Relaxed structures: P42/mnm MgF2(100) on F-43m ZrCoBi(110)

2 cells of MgF2(100) on 1 of ZrCoBi(110), with [010] along [1-10]; the film is strained by +1.9% and −4.9% in the plane and +2.4% along its normal. The learned potential PET-MAD placed the film on the substrate, for up to three pairs of terminations. DFT then relaxed up to 6 Å on each side of the interface, with the rest of the substrate held and the rest of the film rigid, and the same atoms of each slab alone.

The interface (11 Bi, 11 Co, 32 F, 16 Mg and 11 Zr atoms), relaxed in r2SCAN+rVV10:
81
Lattice="4.361 0 0 0 6.1675 0 0 0 56" pbc="T T F"
Bi 4.358 3.041 6.528
Zr 4.358 6.137 6.901
Co 2.177 4.608 6.965
Co 4.358 1.503 8.902
Zr 2.18 3.105 8.857
Bi 2.178 0.031 9.002
Bi 4.36 3.071 11.084
Co 2.179 4.622 11.131
Zr 0 6.151 11.134
Bi 2.18 0 13.278
Co 0 1.542 13.278
Zr 2.18 3.084 13.278
Zr 0 0 15.459
Bi 0 3.084 15.459
Co 2.18 4.626 15.459
Bi 2.18 0 17.639
Co 0 1.542 17.639
Zr 2.18 3.084 17.639
Zr 0 0 19.82
Bi 0 3.084 19.82
Co 2.18 4.626 19.82
Bi 2.18 0 22
Co 0 1.542 22
Zr 2.18 3.084 22
Bi 0.018 3.069 24.199
Co 2.194 4.629 24.172
Zr 0.006 6.15 24.174
Bi 2.184 0.053 26.321
Co 0.014 1.5 26.38
Zr 2.221 3.129 26.404
Co 2.215 4.59 28.349
Zr 4.337 6.007 28.481
Bi 0.08 2.934 28.691
F 3.807 6.151 30.705
F 3.17 3.212 31.37
Mg 4.231 1.659 31.803
Mg 4.267 4.666 31.94
F 0.92 0.09 32.66
F 0.899 3.143 32.725
F 3.088 1.546 33.403
F 3.088 4.778 33.464
Mg 2.167 3.156 34.209
Mg 2.088 0.09 34.277
F 1.2 1.64 35.114
F 1.188 4.693 35.104
F 3.381 3.164 35.742
F 3.367 0.088 35.771
Mg 4.301 1.626 36.618
Mg 4.301 4.71 36.618
F 0.837 0.081 37.501
F 0.837 3.165 37.501
F 3.018 1.626 38.082
F 3.018 4.71 38.082
Mg 2.121 0.086 38.965
Mg 2.121 3.17 38.965
F 1.224 1.631 39.849
F 1.224 4.714 39.849
F 3.403 0.086 40.429
F 3.403 3.17 40.429
Mg 4.301 1.626 41.314
Mg 4.301 4.71 41.314
F 0.837 0.081 42.198
F 0.837 3.165 42.198
F 3.018 1.626 42.778
F 3.018 4.71 42.778
Mg 2.121 0.086 43.661
Mg 2.121 3.17 43.661
F 1.196 1.627 44.528
F 1.196 4.711 44.528
F 3.374 0.085 45.166
F 3.374 3.169 45.166
Mg 4.302 1.627 46.026
Mg 4.302 4.71 46.026
F 0.9 0.085 46.866
F 0.9 3.168 46.866
F 3.127 1.628 47.592
F 3.127 4.712 47.592
Mg 2.061 0.085 48.418
Mg 2.061 3.168 48.418
F 1.415 1.625 49.358
F 1.415 4.709 49.358

The strained slab of P42/mnm MgF2(100) alone (32 F and 16 Mg atoms), relaxed in r2SCAN+rVV10:
48
Lattice="4.361 0 0 0 6.1675 0 0 0 32" pbc="T T F"
F 3.674 0.104 6.796
F 3.674 3.188 6.796
Mg 4.329 1.646 7.72
Mg 4.329 4.73 7.72
F 1.036 0.104 8.545
F 1.037 3.188 8.544
F 3.169 1.646 9.271
F 3.169 4.73 9.271
Mg 2.213 0.105 10.107
Mg 2.213 3.188 10.107
F 1.285 1.647 10.972
F 1.286 4.73 10.972
F 3.464 0.105 11.611
F 3.464 3.189 11.611
Mg 0.028 1.647 12.478
Mg 0.028 4.731 12.478
F 0.925 0.102 13.361
F 0.925 3.186 13.361
F 3.106 1.648 13.942
F 3.106 4.731 13.942
Mg 2.208 0.108 14.825
Mg 2.208 3.191 14.825
F 1.311 1.652 15.709
F 1.311 4.736 15.709
F 3.491 0.108 16.29
F 3.491 3.191 16.29
Mg 0.028 1.647 17.174
Mg 0.028 4.731 17.174
F 0.925 0.102 18.058
F 0.925 3.186 18.058
F 3.106 1.648 18.638
F 3.106 4.731 18.638
Mg 2.208 0.108 19.521
Mg 2.208 3.191 19.521
F 1.284 1.648 20.389
F 1.284 4.732 20.389
F 3.462 0.106 21.026
F 3.462 3.19 21.026
Mg 0.029 1.648 21.886
Mg 0.029 4.732 21.886
F 0.988 0.106 22.726
F 0.988 3.19 22.726
F 3.214 1.649 23.452
F 3.214 4.733 23.452
Mg 2.148 0.106 24.278
Mg 2.148 3.19 24.278
F 1.503 1.647 25.218
F 1.503 4.731 25.218
